Relaxed point defects in Hf3Si21N32 (P-6)

Each is one defect in a periodic cell, named by the atoms that it adds and removes. Nearby atoms may have rearranged, and its site needn't be the most stable one. Unless it was free, the lattice is the bulk crystal's, which may come from another functional.

One N vacancy (Hf9N95Si63, charge +1), relaxed in r2SCAN:
167
Lattice="0 0 -8.8307 7.6932 -13.325 0 -7.6932 -13.325 0" pbc="T T T"
N 2.375 -22.254 -8.827
Si 1.057 -21.149 -8.83
N -5.075 -17.579 -8.827
Si -3.459 -16.991 -8.829
Si 2.4 -15.16 -8.83
N 2.698 -13.466 -8.828
N -1.646 -10.885 -8.827
N 2.556 -9.307 -8.827
N -0.911 -6.458 -8.827
N 0.873 -24.386 -7.36
N 1.159 -20.21 -7.36
Si -1.445 -18.768 -7.359
Si 1.587 -18.516 -7.36
N -0.001 -17.767 -7.359
N -2.698 -17.55 -7.359
Si -0.146 -16.017 -7.36
N 1.535 -15.541 -7.36
N -6.17 -15.213 -7.359
N 5.296 -13.701 -7.36
N -2.246 -13.278 -7.359
Si 2.654 -12.539 -7.36
Si -5.415 -12.09 -7.36
Si 5.483 -11.969 -7.359
N 1.2 -11.654 -7.36
Si -2.41 -11.527 -7.36
N 3.888 -11.328 -7.359
N -4.062 -11.029 -7.359
Si 3.493 -9.648 -7.359
Si -4.492 -9.355 -7.36
N 4.928 -8.631 -7.359
N -2.999 -8.538 -7.36
N 1.799 -6.459 -7.359
Si -1.085 -5.476 -7.36
Si 1.837 -4.757 -7.359
N -2.684 -4.742 -7.359
N 0.172 -4.293 -7.359
Si -0.071 -2.591 -7.359
Si 0.054 -23.912 -5.888
N 2.375 -22.254 -5.892
N -0.323 -22.201 -5.889
Si -1.905 -21.486 -5.889
Si 1.057 -21.149 -5.89
N -1.613 -19.736 -5.887
N 2.51 -18.177 -5.887
N -5.075 -17.579 -5.892
Si 4.172 -17.556 -5.889
Si -3.459 -16.991 -5.889
N 4.001 -15.828 -5.888
N -0.901 -15.388 -5.887
N -3.681 -15.27 -5.889
Si 2.4 -15.16 -5.89
Si -5.351 -14.742 -5.887
Si 5.294 -14.646 -5.887
Si -2.27 -14.258 -5.888
N 2.698 -13.466 -5.892
N -5.374 -13.012 -5.886
N 6.26 -11.472 -5.886
N -1.646 -10.886 -5.892
Hf 0.492 -10.621 -5.851
N 2.556 -9.307 -5.892
Hf -1.75 -8.441 -5.851
Hf 1.259 -7.589 -5.85
N -0.911 -6.458 -5.892
N -0.89 -2.167 -5.886
N 0 -8.884 -4.453
N 0.873 -24.383 -4.415
N 1.16 -20.212 -4.417
Si -1.446 -18.768 -4.416
Si 1.588 -18.517 -4.416
N -0.001 -17.767 -4.415
N -2.7 -17.55 -4.417
Si -0.145 -16.016 -4.416
N 1.536 -15.539 -4.417
N -6.168 -15.215 -4.415
N 5.293 -13.702 -4.415
N -2.251 -13.277 -4.418
Si 2.649 -12.556 -4.416
Si -5.413 -12.084 -4.416
Si 5.477 -11.97 -4.416
N 1.158 -11.722 -4.401
Si -2.415 -11.527 -4.418
N 3.875 -11.336 -4.419
N -4.062 -11.014 -4.419
Si 3.496 -9.653 -4.418
Si -4.505 -9.342 -4.416
N 4.929 -8.636 -4.418
N -3.037 -8.468 -4.401
N 1.88 -6.461 -4.401
Si -1.082 -5.472 -4.419
Si 1.855 -4.753 -4.416
N -2.68 -4.739 -4.418
N 0.185 -4.301 -4.419
Si -0.066 -2.596 -4.416
Si 0.052 -23.912 -2.944
N 2.366 -22.257 -2.944
N -0.326 -22.201 -2.944
Si -1.908 -21.487 -2.944
Si 1.052 -21.148 -2.944
N -1.615 -19.737 -2.944
N 2.511 -18.178 -2.944
N -5.074 -17.571 -2.944
Si 4.175 -17.559 -2.944
Si -3.456 -16.988 -2.944
N 4.003 -15.832 -2.944
N -0.901 -15.386 -2.944
N -3.679 -15.268 -2.944
Si 2.401 -15.165 -2.944
Si -5.35 -14.74 -2.944
Si 5.295 -14.648 -2.944
Si -2.269 -14.255 -2.944
N 2.705 -13.472 -2.944
N -5.369 -13.008 -2.944
N 6.255 -11.469 -2.944
N -1.661 -10.894 -2.944
Hf 0.45 -10.589 -2.945
N 2.571 -9.316 -2.944
Hf -1.702 -8.421 -2.944
Hf 1.252 -7.64 -2.944
N -0.911 -6.441 -2.944
N -0.889 -2.173 -2.944
N 0.873 -24.383 -1.473
N 1.16 -20.212 -1.472
Si -1.446 -18.768 -1.472
Si 1.588 -18.517 -1.472
N -0.001 -17.767 -1.473
N -2.7 -17.55 -1.472
Si -0.145 -16.016 -1.472
N 1.536 -15.54 -1.472
N -6.168 -15.215 -1.473
N 5.293 -13.702 -1.473
N -2.251 -13.276 -1.47
Si 2.648 -12.556 -1.473
Si -5.413 -12.084 -1.472
Si 5.477 -11.97 -1.472
N 1.158 -11.722 -1.488
Si -2.415 -11.527 -1.47
N 3.875 -11.336 -1.469
N -4.062 -11.014 -1.469
Si 3.495 -9.653 -1.47
Si -4.505 -9.341 -1.473
N 4.929 -8.636 -1.47
N -3.037 -8.467 -1.488
N 1.879 -6.461 -1.488
Si -1.083 -5.472 -1.47
Si 1.855 -4.753 -1.472
N -2.68 -4.739 -1.47
N 0.185 -4.301 -1.47
Si -0.066 -2.596 -1.472
N 0 -8.883 -1.436
Si 0.054 -23.912 -0.001
N -0.323 -22.201 0
Si -1.905 -21.486 0
N -1.613 -19.736 -0.001
N 2.51 -18.177 -0.001
Si 4.172 -17.557 0
N 4.001 -15.828 0
N -0.901 -15.388 -0.001
N -3.681 -15.27 0
Si -5.351 -14.742 -0.001
Si 5.294 -14.646 -0.001
Si -2.27 -14.258 0
N -5.374 -13.012 -0.002
N 6.26 -11.472 -0.002
Hf 0.491 -10.621 -0.038
Hf -1.75 -8.441 -0.038
Hf 1.258 -7.589 -0.038
N -0.89 -2.167 -0.002

One N vacancy (Hf9N95Si63, charge -1), relaxed in r2SCAN:
167
Lattice="0 0 -8.8307 7.6932 -13.325 0 -7.6932 -13.325 0" pbc="T T T"
N 2.367 -22.268 -8.826
Si 1.063 -21.16 -8.83
N -5.084 -17.566 -8.826
Si -3.472 -16.992 -8.83
Si 2.406 -15.149 -8.83
N 2.714 -13.466 -8.827
N -1.654 -10.901 -8.829
N 2.574 -9.307 -8.828
N -0.92 -6.442 -8.829
N 0.864 -24.398 -7.36
N 1.158 -20.213 -7.359
Si -1.449 -18.767 -7.359
Si 1.589 -18.52 -7.359
N -0.001 -17.767 -7.36
N -2.699 -17.547 -7.359
Si -0.143 -16.014 -7.36
N 1.538 -15.541 -7.36
N -6.177 -15.201 -7.359
N 5.31 -13.702 -7.359
N -2.253 -13.28 -7.36
Si 2.621 -12.527 -7.36
Si -5.407 -12.08 -7.36
Si 5.47 -11.966 -7.359
N 1.177 -11.668 -7.36
Si -2.405 -11.516 -7.359
N 3.881 -11.332 -7.359
N -4.061 -11.021 -7.359
Si 3.482 -9.649 -7.36
Si -4.466 -9.333 -7.359
N 4.934 -8.636 -7.359
N -3.001 -8.51 -7.36
N 1.823 -6.472 -7.36
Si -1.079 -5.485 -7.359
Si 1.843 -4.791 -7.359
N -2.683 -4.735 -7.36
N 0.179 -4.298 -7.359
Si -0.066 -2.604 -7.359
Si 0.054 -23.916 -5.888
N 2.367 -22.268 -5.892
N -0.324 -22.203 -5.888
Si -1.909 -21.492 -5.888
Si 1.063 -21.16 -5.889
N -1.614 -19.736 -5.887
N 2.51 -18.178 -5.887
N -5.084 -17.566 -5.892
Si 4.179 -17.557 -5.888
Si -3.472 -16.991 -5.889
N 4.002 -15.829 -5.888
N -0.9 -15.387 -5.887
N -3.681 -15.269 -5.888
Si 2.406 -15.149 -5.89
Si -5.354 -14.739 -5.888
Si 5.298 -14.645 -5.888
Si -2.272 -14.252 -5.888
N 2.714 -13.466 -5.893
N -5.369 -13.009 -5.887
N 6.255 -11.469 -5.887
N -1.654 -10.9 -5.89
N 2.575 -9.308 -5.891
N -0.92 -6.442 -5.891
N -0.89 -2.173 -5.887
Hf 0.479 -10.585 -5.845
Hf -1.713 -8.448 -5.846
Hf 1.234 -7.619 -5.845
N -0.001 -8.884 -4.486
N 0.865 -24.396 -4.416
N 1.158 -20.215 -4.417
Si -1.45 -18.766 -4.416
Si 1.588 -18.521 -4.416
N -0.001 -17.767 -4.415
N -2.701 -17.546 -4.417
Si -0.142 -16.013 -4.416
N 1.54 -15.54 -4.417
N -6.175 -15.202 -4.416
N 5.308 -13.703 -4.416
N -2.254 -13.278 -4.417
Si 2.627 -12.546 -4.414
Si -5.407 -12.079 -4.416
Si 5.47 -11.967 -4.416
N 1.164 -11.726 -4.399
Si -2.409 -11.516 -4.417
N 3.876 -11.337 -4.416
N -4.064 -11.014 -4.416
Si 3.484 -9.653 -4.416
Si -4.486 -9.328 -4.414
N 4.932 -8.639 -4.417
N -3.044 -8.47 -4.399
N 1.88 -6.454 -4.398
Si -1.077 -5.481 -4.417
Si 1.857 -4.777 -4.414
N -2.68 -4.735 -4.417
N 0.186 -4.299 -4.416
Si -0.065 -2.604 -4.416
Si 0.053 -23.915 -2.944
N 2.351 -22.276 -2.944
N -0.329 -22.202 -2.944
Si -1.913 -21.491 -2.944
Si 1.057 -21.159 -2.944
N -1.615 -19.735 -2.944
N 2.51 -18.179 -2.944
Si 4.18 -17.561 -2.944
N -5.083 -17.548 -2.944
Si -3.468 -16.986 -2.944
N 4.005 -15.834 -2.944
N -0.899 -15.386 -2.944
N -3.678 -15.265 -2.944
Si 2.408 -15.155 -2.944
Si -5.352 -14.74 -2.944
Si 5.297 -14.646 -2.944
Si -2.27 -14.249 -2.944
N 2.729 -13.476 -2.944
N -5.368 -13.008 -2.944
N 6.254 -11.469 -2.944
N -1.658 -10.9 -2.944
Hf 0.462 -10.526 -2.945
N 2.576 -9.31 -2.944
Hf -1.654 -8.463 -2.944
Hf 1.191 -7.663 -2.944
N -0.918 -6.44 -2.944
N -0.889 -2.173 -2.944
N 0.865 -24.396 -1.472
N 1.158 -20.215 -1.472
Si -1.45 -18.766 -1.472
Si 1.588 -18.522 -1.472
N -0.001 -17.767 -1.473
N -2.701 -17.547 -1.472
Si -0.142 -16.013 -1.472
N 1.54 -15.54 -1.472
N -6.175 -15.202 -1.472
N 5.308 -13.702 -1.472
N -2.255 -13.278 -1.471
Si 2.627 -12.546 -1.474
Si -5.406 -12.079 -1.472
Si 5.47 -11.967 -1.472
N 1.164 -11.725 -1.49
Si -2.409 -11.516 -1.472
N 3.876 -11.337 -1.472
N -4.064 -11.014 -1.472
Si 3.484 -9.653 -1.472
Si -4.485 -9.327 -1.474
N 4.933 -8.639 -1.471
N -3.043 -8.47 -1.489
N 1.88 -6.455 -1.49
Si -1.077 -5.481 -1.472
Si 1.857 -4.778 -1.474
N -2.68 -4.735 -1.471
N 0.186 -4.3 -1.472
Si -0.065 -2.604 -1.472
N 0 -8.884 -1.403
Si 0.054 -23.916 0
N -0.324 -22.203 -0.001
Si -1.909 -21.492 0
N -1.614 -19.736 -0.001
N 2.51 -18.178 -0.001
Si 4.179 -17.557 0
N 4.002 -15.829 0
N -0.9 -15.387 -0.001
N -3.682 -15.269 -0.001
Si -5.354 -14.739 0
Si 5.298 -14.645 0
Si -2.273 -14.252 0
N -5.368 -13.009 -0.001
N 6.255 -11.468 -0.001
Hf 0.478 -10.585 -0.043
Hf -1.713 -8.447 -0.042
Hf 1.233 -7.619 -0.043
N -0.89 -2.173 -0.001

One N vacancy (Hf9N95Si63, charge +2, atomic moments summing to 0.5 μB), loosely relaxed in r2SCAN:
167
Lattice="0 0 -8.8307 7.6932 -13.325 0 -7.6932 -13.325 0" pbc="T T T"
N 2.37 -22.25 -8.826
Si 1.048 -21.144 -8.829
N -5.07 -17.578 -8.826
Si -3.451 -16.986 -8.829
Si 2.4 -15.17 -8.829
N 2.697 -13.472 -8.826
N -1.635 -10.866 -8.824
N 2.535 -9.308 -8.823
N -0.9 -6.476 -8.824
N 0.877 -24.382 -7.36
N 1.155 -20.209 -7.359
Si -1.444 -18.767 -7.359
Si 1.586 -18.515 -7.36
N -0.002 -17.767 -7.359
N -2.695 -17.546 -7.36
Si -0.146 -16.018 -7.359
N 1.536 -15.545 -7.36
N -6.169 -15.219 -7.359
N 5.29 -13.7 -7.36
N -2.239 -13.271 -7.36
Si 2.663 -12.547 -7.36
Si -5.417 -12.093 -7.359
Si 5.487 -11.97 -7.359
N 1.202 -11.656 -7.36
Si -2.409 -11.525 -7.36
N 3.887 -11.327 -7.359
N -4.06 -11.029 -7.359
Si 3.493 -9.649 -7.359
Si -4.505 -9.359 -7.359
N 4.919 -8.629 -7.359
N -3.004 -8.538 -7.362
N 1.8 -6.456 -7.36
Si -1.085 -5.477 -7.36
N -2.681 -4.751 -7.36
Si 1.84 -4.745 -7.36
N 0.171 -4.295 -7.359
Si -0.072 -2.589 -7.36
Si 0.055 -23.909 -5.888
N 2.371 -22.25 -5.893
N -0.329 -22.2 -5.889
Si -1.909 -21.483 -5.889
Si 1.048 -21.145 -5.89
N -1.615 -19.736 -5.887
N 2.51 -18.178 -5.887
N -5.07 -17.578 -5.893
Si 4.171 -17.562 -5.889
Si -3.451 -16.986 -5.89
N 4.003 -15.834 -5.888
N -0.9 -15.385 -5.887
N -3.677 -15.265 -5.889
Si 2.4 -15.17 -5.89
Si -5.348 -14.744 -5.888
Si 5.291 -14.648 -5.888
Si -2.264 -14.256 -5.889
N 2.697 -13.471 -5.893
N -5.376 -13.013 -5.886
N 6.263 -11.473 -5.886
N -1.636 -10.866 -5.895
N 2.535 -9.308 -5.895
N -0.9 -6.476 -5.895
N -0.89 -2.164 -5.886
Hf 0.511 -10.645 -5.832
Hf -1.782 -8.446 -5.837
Hf 1.269 -7.56 -5.833
N -0.002 -8.883 -4.452
N 0.875 -24.378 -4.415
N 1.156 -20.212 -4.417
Si -1.446 -18.767 -4.416
Si 1.586 -18.517 -4.416
N -0.002 -17.767 -4.414
N -2.698 -17.546 -4.417
Si -0.145 -16.017 -4.416
N 1.538 -15.543 -4.417
N -6.165 -15.219 -4.415
N 5.288 -13.703 -4.415
N -2.245 -13.267 -4.42
Si 2.665 -12.572 -4.417
Si -5.417 -12.087 -4.417
Si 5.482 -11.972 -4.417
N 1.159 -11.738 -4.397
Si -2.419 -11.523 -4.42
N 3.874 -11.34 -4.421
N -4.065 -11.012 -4.421
Si 3.495 -9.659 -4.42
Si -4.527 -9.348 -4.417
N 4.919 -8.636 -4.42
N -3.05 -8.462 -4.397
N 1.892 -6.452 -4.397
Si -1.077 -5.469 -4.42
N -2.675 -4.748 -4.42
Si 1.861 -4.731 -4.417
N 0.188 -4.299 -4.421
Si -0.067 -2.591 -4.417
Si 0.051 -23.909 -2.944
N 2.361 -22.254 -2.945
N -0.334 -22.201 -2.944
Si -1.916 -21.484 -2.944
Si 1.041 -21.143 -2.944
N -1.618 -19.737 -2.944
N 2.513 -18.181 -2.944
N -5.068 -17.567 -2.944
Si 4.175 -17.567 -2.944
Si -3.446 -16.981 -2.944
N 4.006 -15.839 -2.944
N -0.899 -15.382 -2.944
N -3.674 -15.26 -2.944
Si 2.402 -15.177 -2.945
Si -5.346 -14.74 -2.944
Si 5.293 -14.651 -2.944
Si -2.263 -14.25 -2.944
N 2.705 -13.479 -2.944
N -5.372 -13.009 -2.944
N 6.257 -11.472 -2.944
N -1.664 -10.884 -2.944
Hf 0.435 -10.607 -2.943
N 2.565 -9.324 -2.944
Hf -1.711 -8.399 -2.938
Hf 1.275 -7.645 -2.943
N -0.901 -6.442 -2.944
N -0.888 -2.171 -2.944
N 0.875 -24.379 -1.473
N 1.155 -20.212 -1.472
Si -1.445 -18.767 -1.472
Si 1.587 -18.517 -1.472
N -0.001 -17.767 -1.474
N -2.697 -17.545 -1.472
Si -0.145 -16.016 -1.472
N 1.539 -15.543 -1.472
N -6.165 -15.219 -1.473
N 5.288 -13.703 -1.473
N -2.245 -13.267 -1.468
Si 2.666 -12.573 -1.472
Si -5.418 -12.087 -1.471
Si 5.482 -11.972 -1.471
N 1.159 -11.74 -1.491
Si -2.419 -11.522 -1.468
N 3.875 -11.34 -1.467
N -4.065 -11.012 -1.467
Si 3.495 -9.659 -1.468
Si -4.529 -9.348 -1.472
N 4.918 -8.636 -1.468
N -3.055 -8.46 -1.491
N 1.893 -6.452 -1.491
Si -1.077 -5.47 -1.468
N -2.675 -4.748 -1.469
Si 1.861 -4.731 -1.471
N 0.189 -4.3 -1.467
Si -0.067 -2.591 -1.471
N 0.001 -8.884 -1.434
Hf 0.512 -10.645 -0.057
Hf -1.783 -8.446 -0.06
Hf 1.27 -7.559 -0.057
Si 0.054 -23.909 0
N -0.329 -22.201 -0.001
Si -1.909 -21.482 0.001
N -1.615 -19.736 -0.001
N 2.51 -18.179 -0.001
Si 4.171 -17.562 0
N 4.003 -15.834 0
N -0.9 -15.385 -0.001
N -3.677 -15.265 -0.001
Si -5.348 -14.744 0
Si 5.291 -14.648 0
Si -2.264 -14.256 0.001
N -5.377 -13.014 -0.002
N 6.263 -11.473 -0.002
N -0.89 -2.164 -0.002

One Hf vacancy (Hf8N96Si63, charge -4), loosely relaxed in r2SCAN:
167
Lattice="0 0 -8.8307 7.6932 -13.325 0 -7.6932 -13.325 0" pbc="T T T"
N 0.872 -24.427 -7.357
N -2.701 -21.957 -7.362
N 1.197 -20.222 -7.36
Si -1.442 -18.773 -7.36
Si 1.593 -18.527 -7.36
N 4.979 -17.984 -7.359
N 0.001 -17.769 -7.359
N -2.718 -17.581 -7.36
Si -0.149 -16.018 -7.36
N 1.519 -15.506 -7.36
N -6.189 -15.193 -7.361
N 5.309 -13.674 -7.36
Si 2.6 -12.467 -7.37
Si -5.381 -12.08 -7.36
Si 5.47 -11.933 -7.363
Si -2.409 -11.577 -7.373
N 1.148 -11.648 -7.39
N 3.887 -11.306 -7.368
N -4.047 -11.032 -7.361
Si 3.491 -9.601 -7.401
Si -4.38 -9.304 -7.383
N -3.026 -8.404 -7.413
N 1.763 -6.498 -7.396
Si -1.125 -5.451 -7.368
Si 1.796 -4.831 -7.364
Si -0.08 -2.591 -7.358
N -2.309 -13.358 -7.345
N 0.122 -8.94 -7.284
N 0.16 -4.264 -7.335
Hf -1.727 -8.401 -6.081
Si 0.087 -23.921 -5.89
N 2.414 -22.295 -5.878
N -0.271 -22.205 -5.892
Si -1.858 -21.502 -5.895
Si 1.135 -21.184 -5.886
N -1.583 -19.739 -5.889
N 2.496 -18.151 -5.888
N -5.113 -17.601 -5.894
Si 4.163 -17.52 -5.887
Si -3.507 -17.038 -5.888
N 3.98 -15.789 -5.884
N -0.916 -15.418 -5.886
N -3.706 -15.319 -5.878
Si 2.39 -15.102 -5.892
Si -5.365 -14.753 -5.887
Si 5.286 -14.617 -5.89
Si -2.305 -14.296 -5.883
N 2.714 -13.427 -5.9
N -5.358 -13.026 -5.888
N 6.272 -11.453 -5.89
N -1.654 -10.998 -5.901
Hf 0.427 -10.58 -5.878
N 2.695 -9.286 -5.882
Hf 1.298 -7.702 -5.897
N -0.978 -6.385 -5.898
N -0.906 -2.147 -5.885
N 0.873 -24.427 -4.417
N -2.677 -21.969 -4.416
N 1.196 -20.217 -4.417
Si -1.441 -18.777 -4.416
Si 1.593 -18.523 -4.417
N 4.985 -18.008 -4.417
N 0.002 -17.769 -4.417
N -2.719 -17.588 -4.417
Si -0.146 -16.019 -4.416
N 1.521 -15.501 -4.417
N -6.193 -15.209 -4.417
N 5.308 -13.682 -4.417
N -2.283 -13.333 -4.417
Si 2.639 -12.501 -4.416
Si -5.385 -12.088 -4.417
Si 5.492 -11.95 -4.417
N 1.183 -11.7 -4.415
Si -2.403 -11.547 -4.417
N 3.91 -11.33 -4.416
N -4.048 -11.042 -4.417
Si 3.552 -9.638 -4.416
Si -4.371 -9.323 -4.417
N 0.143 -8.925 -4.416
N -2.881 -8.573 -4.417
N 1.856 -6.483 -4.415
Si -1.114 -5.488 -4.417
Si 1.811 -4.818 -4.416
N 0.158 -4.295 -4.417
Si -0.086 -2.609 -4.417
N 2.414 -22.295 -2.955
N -3.706 -15.319 -2.956
Si -2.304 -14.295 -2.951
N 2.694 -9.285 -2.951
Si 0.087 -23.921 -2.944
N -0.272 -22.205 -2.941
Si -1.858 -21.502 -2.937
Si 1.135 -21.184 -2.947
N -1.583 -19.739 -2.944
N 2.496 -18.151 -2.945
N -5.113 -17.6 -2.939
Si 4.164 -17.52 -2.946
Si -3.506 -17.038 -2.945
N 3.98 -15.789 -2.948
N -0.916 -15.418 -2.947
Si 2.391 -15.102 -2.941
Si -5.365 -14.753 -2.946
Si 5.286 -14.617 -2.943
N 2.715 -13.428 -2.933
N -5.358 -13.025 -2.945
N 6.272 -11.453 -2.944
N -1.655 -10.998 -2.933
Hf 0.426 -10.579 -2.949
Hf 1.296 -7.702 -2.931
N -0.978 -6.385 -2.936
N -0.905 -2.147 -2.948
Hf -1.727 -8.401 -2.752
N 0.117 -8.939 -1.55
N 0.873 -24.427 -1.476
N -2.702 -21.957 -1.47
N 1.197 -20.222 -1.473
Si -1.442 -18.773 -1.473
Si 1.593 -18.527 -1.473
N 4.979 -17.984 -1.474
N 0.002 -17.77 -1.474
N -2.717 -17.58 -1.473
Si -0.149 -16.018 -1.473
N 1.519 -15.506 -1.473
N -6.189 -15.193 -1.472
N 5.31 -13.674 -1.473
N -2.309 -13.358 -1.488
Si 2.602 -12.468 -1.463
Si -5.38 -12.079 -1.473
Si 5.47 -11.933 -1.47
Si -2.409 -11.577 -1.461
N 3.888 -11.305 -1.464
N -4.047 -11.032 -1.472
Si -1.125 -5.451 -1.466
Si 1.796 -4.829 -1.469
N 0.16 -4.263 -1.498
Si -0.08 -2.591 -1.475
N 1.149 -11.652 -1.444
Si 3.489 -9.601 -1.431
Si -4.38 -9.304 -1.45
N -3.028 -8.401 -1.421
N 1.766 -6.495 -1.438
Si 0.093 -23.908 -0.001
N 2.346 -22.348 -0.001
N -0.293 -22.197 -0.002
Si -1.875 -21.493 -0.001
Si 1.116 -21.186 -0.001
N -1.584 -19.733 -0.001
N 2.492 -18.147 -0.001
N -5.115 -17.6 0
Si 4.158 -17.517 -0.001
Si -3.509 -17.035 -0.001
N 3.978 -15.783 -0.001
N -0.916 -15.414 -0.001
N -3.706 -15.316 -0.002
Si 2.388 -15.099 -0.001
Si -5.364 -14.746 -0.001
Si 5.286 -14.613 -0.001
Si -2.303 -14.288 -0.001
N 2.704 -13.425 -0.001
N -5.356 -13.021 -0.001
N 6.273 -11.447 -0.001
N -1.637 -11.155 -0.001
Hf 0.319 -10.486 -0.007
N 2.6 -9.238 0
Hf 0.75 -7.546 -0.006
N -0.932 -6.298 -0.001
N -0.904 -2.145 -0.001

One Hf vacancy (Hf8N96Si63, charge -3, atomic moments summing to 0.8 μB), loosely relaxed in r2SCAN:
167
Lattice="0 0 -8.8307 7.6932 -13.325 0 -7.6932 -13.325 0" pbc="T T T"
Hf 0.759 -7.541 -8.829
N -2.989 -8.449 -7.551
N 0.881 -24.418 -7.357
N -2.698 -21.961 -7.36
N 1.204 -20.217 -7.363
Si -1.443 -18.775 -7.36
Si 1.591 -18.517 -7.361
N 4.975 -17.985 -7.36
N -0.001 -17.77 -7.36
N -2.722 -17.588 -7.359
Si -0.152 -16.019 -7.36
N 1.515 -15.504 -7.36
N -6.192 -15.196 -7.36
N 5.304 -13.671 -7.359
Si 2.602 -12.466 -7.37
Si -5.386 -12.092 -7.359
Si 5.469 -11.933 -7.364
Si -2.403 -11.592 -7.374
N 1.149 -11.639 -7.39
N 3.886 -11.302 -7.368
N -4.046 -11.042 -7.364
Si 3.49 -9.599 -7.401
Si -4.395 -9.334 -7.41
N 1.758 -6.494 -7.393
Si -1.129 -5.443 -7.371
Si 1.793 -4.824 -7.362
Si -0.086 -2.587 -7.357
N -2.31 -13.364 -7.345
N 0.093 -8.928 -7.273
N 0.155 -4.263 -7.333
Hf -1.709 -8.397 -6.094
Si 0.086 -23.925 -5.89
N 2.478 -22.25 -5.893
N -0.248 -22.205 -5.894
Si -1.844 -21.505 -5.896
Si 1.15 -21.173 -5.89
N -1.575 -19.744 -5.889
N 2.496 -18.149 -5.889
N -5.118 -17.601 -5.893
Si 4.159 -17.513 -5.888
Si -3.507 -17.042 -5.887
N 3.976 -15.785 -5.884
N -0.92 -15.421 -5.885
N -3.709 -15.323 -5.876
Si 2.385 -15.101 -5.892
Si -5.367 -14.759 -5.886
Si 5.282 -14.615 -5.89
Si -2.306 -14.303 -5.882
N 2.706 -13.424 -5.9
N -5.357 -13.028 -5.885
N 6.276 -11.455 -5.889
N -1.657 -10.995 -5.902
Hf 0.426 -10.583 -5.882
N 2.688 -9.283 -5.879
Hf 1.308 -7.697 -5.899
N -0.999 -6.395 -5.902
N -0.911 -2.147 -5.885
N 0.89 -24.407 -4.417
N -2.664 -21.978 -4.417
N 1.214 -20.219 -4.417
Si -1.44 -18.78 -4.417
Si 1.594 -18.518 -4.417
N 4.979 -18.01 -4.417
N 0.002 -17.773 -4.417
N -2.722 -17.595 -4.416
Si -0.148 -16.022 -4.417
N 1.518 -15.501 -4.417
N -6.197 -15.214 -4.417
N 5.303 -13.68 -4.417
N -2.283 -13.335 -4.417
Si 2.643 -12.5 -4.417
Si -5.381 -12.089 -4.417
Si 5.493 -11.951 -4.417
N 1.19 -11.684 -4.417
Si -2.397 -11.558 -4.416
N 3.912 -11.328 -4.417
N -4.042 -11.039 -4.416
Si 3.559 -9.638 -4.417
Si -4.348 -9.325 -4.416
N 0.077 -8.896 -4.417
N -2.856 -8.563 -4.416
N 1.839 -6.477 -4.417
Si -1.126 -5.486 -4.417
Si 1.804 -4.809 -4.416
N 0.147 -4.299 -4.416
Si -0.094 -2.609 -4.417
N -3.709 -15.323 -2.957
Si -2.306 -14.303 -2.951
Hf 0.426 -10.582 -2.952
N 2.688 -9.283 -2.954
Si 0.086 -23.925 -2.944
N 2.478 -22.25 -2.94
N -0.248 -22.205 -2.939
Si -1.844 -21.505 -2.937
Si 1.15 -21.173 -2.943
N -1.575 -19.744 -2.944
N 2.496 -18.149 -2.944
N -5.118 -17.601 -2.939
Si 4.159 -17.513 -2.945
Si -3.507 -17.043 -2.945
N 3.976 -15.785 -2.948
N -0.92 -15.421 -2.948
Si 2.385 -15.1 -2.942
Si -5.367 -14.759 -2.947
Si 5.282 -14.615 -2.943
N 2.706 -13.424 -2.934
N -5.358 -13.028 -2.948
N 6.276 -11.455 -2.944
N -1.656 -10.995 -2.931
Hf 1.309 -7.697 -2.937
N -0.999 -6.395 -2.931
N -0.911 -2.147 -2.948
Hf -1.708 -8.398 -2.74
N 0.095 -8.926 -1.559
N 0.882 -24.418 -1.477
N -2.698 -21.961 -1.473
N 1.204 -20.217 -1.47
Si -1.443 -18.775 -1.473
Si 1.591 -18.517 -1.472
N 4.974 -17.985 -1.473
N -0.001 -17.77 -1.473
N -2.722 -17.588 -1.474
Si -0.152 -16.019 -1.473
N 1.515 -15.504 -1.473
N -6.192 -15.196 -1.473
N 5.304 -13.671 -1.474
N -2.31 -13.364 -1.488
Si 2.602 -12.466 -1.464
Si -5.386 -12.092 -1.474
Si 5.469 -11.933 -1.47
Si -2.403 -11.592 -1.459
N 3.886 -11.302 -1.465
N -4.046 -11.042 -1.469
Si -1.13 -5.442 -1.462
Si 1.792 -4.825 -1.47
N 0.155 -4.263 -1.5
Si -0.086 -2.588 -1.476
N 1.149 -11.638 -1.443
Si 3.491 -9.6 -1.432
Si -4.395 -9.334 -1.423
N 1.756 -6.495 -1.439
N -2.988 -8.449 -1.282
Si 0.089 -23.908 -0.001
N 2.336 -22.342 -0.001
N -0.295 -22.198 -0.002
Si -1.877 -21.493 -0.001
Si 1.1 -21.175 -0.001
N -1.581 -19.736 -0.001
N 2.49 -18.142 -0.001
N -5.12 -17.603 -0.001
Si 4.153 -17.509 -0.001
Si -3.51 -17.041 -0.001
N 3.975 -15.778 -0.001
N -0.919 -15.417 -0.001
N -3.708 -15.321 -0.002
Si 2.382 -15.097 -0.001
Si -5.365 -14.754 -0.001
Si 5.284 -14.61 -0.001
Si -2.305 -14.297 -0.001
N 2.694 -13.42 -0.002
N -5.359 -13.026 -0.001
N 6.275 -11.449 -0.001
N -1.634 -11.159 -0.001
Hf 0.32 -10.484 0
N 2.592 -9.232 -0.002
N -0.938 -6.301 -0.001
N -0.907 -2.144 -0.001
